Relaxed crystal structures

AlTe (P63/mmc), relaxed in rev-vdW-DF2:
{"group": "P6_3/mmc", "cell": {"a": 4.094, "c": 17.315}, "sites": [["Al", "4f", "1/3", "2/3", 0.1759], ["Te", "4f", "1/3", "2/3", 0.6012]]}

InGaTe2 (I4/mcm), relaxed in rev-vdW-DF2:
{"group": "I4/mcm", "cell": {"a": 8.386, "c": 6.811}, "sites": [["In", "4a", 0, 0, 0.25], ["Ga", "4b", 0, 0.5, 0.25], ["Te", "8h", 0.1753, 0.6753, 0]]}

LiBiTe2 (R-3m), relaxed in rev-vdW-DF2:
{"group": "R-3m", "cell": {"a": 4.381, "c": 21.113}, "sites": [["Li", "3a", 0, 0, 0], ["Bi", "3b", 0, 0, 0.5], ["Te", "6c", 0, 0, 0.2562]]}

AgBiTe2 (R-3m), relaxed in rev-vdW-DF2:
{"group": "R-3m", "cell": {"a": 4.402, "c": 20.933}, "sites": [["Ag", "3a", 0, 0, 0], ["Bi", "3b", 0, 0, 0.5], ["Te", "6c", 0, 0, 0.257]]}

SrPbTe2 (R-3m), relaxed in rev-vdW-DF2:
{"group": "R-3m", "cell": {"a": 4.663, "c": 22.933}, "sites": [["Sr", "3a", 0, 0, 0], ["Pb", "3b", 0, 0, 0.5], ["Te", "6c", 0, 0, 0.2488]]}

PbAuSiTe3 (C2/m), relaxed in rev-vdW-DF2:
{"group": "C2/m", "cell": {"a": 7.667, "b": 13.079, "c": 8.89, "beta": 118.01}, "sites": [["Au", "4f", 0.25, 0.25, 0.5], ["Pb", "4g", 0, 0.3318, 0], ["Si", "4i", 0.1016, 0, 0.1492], ["Te", "4i", 0.4664, 0, 0.2583], ["Te", "8j", 0.9681, 0.1518, 0.249]]}

Na2PtTe (Cmcm), relaxed in rev-vdW-DF2:
{"group": "Cmcm", "cell": {"a": 9.154, "b": 7.127, "c": 5.838}, "sites": [["Na", "8g", 0.1777, 0.6867, 0.25], ["Pt", "4a", 0, 0, 0], ["Te", "4c", 0, 0.3032, 0.25]]}

LiBiTe2 (I41/amd), relaxed in rev-vdW-DF2:
{"group": "I4_1/amd", "origin": 1, "cell": {"a": 6.183, "c": 12.45}, "sites": [["Li", "4a", 0, 0, 0], ["Bi", "4b", 0, 0, 0.5], ["Te", "8e", 0, 0, 0.2459]]}

LiBiTe2 (P3m1), relaxed in rev-vdW-DF2:
{"group": "P3m1", "cell": {"a": 4.455, "c": 7.534}, "sites": [["Bi", "1a", 0, 0, 0.01], ["Te", "1b", "1/3", "2/3", 0.2363], ["Te", "1c", "2/3", "1/3", 0.7465], ["Li", "1b", "1/3", "2/3", 0.604]]}

LiBiTe2 (P-3m1), relaxed in rev-vdW-DF2:
{"group": "P-3m1", "cell": {"a": 4.375, "c": 7.07}, "sites": [["Bi", "1a", 0, 0, 0], ["Li", "1b", 0, 0, 0.5], ["Te", "2d", "1/3", "2/3", 0.2704]]}

AgBiTe2 (P3m1), relaxed in rev-vdW-DF2:
{"group": "P3m1", "cell": {"a": 4.513, "c": 7.471}, "sites": [["Bi", "1a", 0, 0, 0.01], ["Te", "1b", "1/3", "2/3", 0.2313], ["Te", "1c", "2/3", "1/3", 0.7467], ["Ag", "1b", "1/3", "2/3", 0.6013]]}
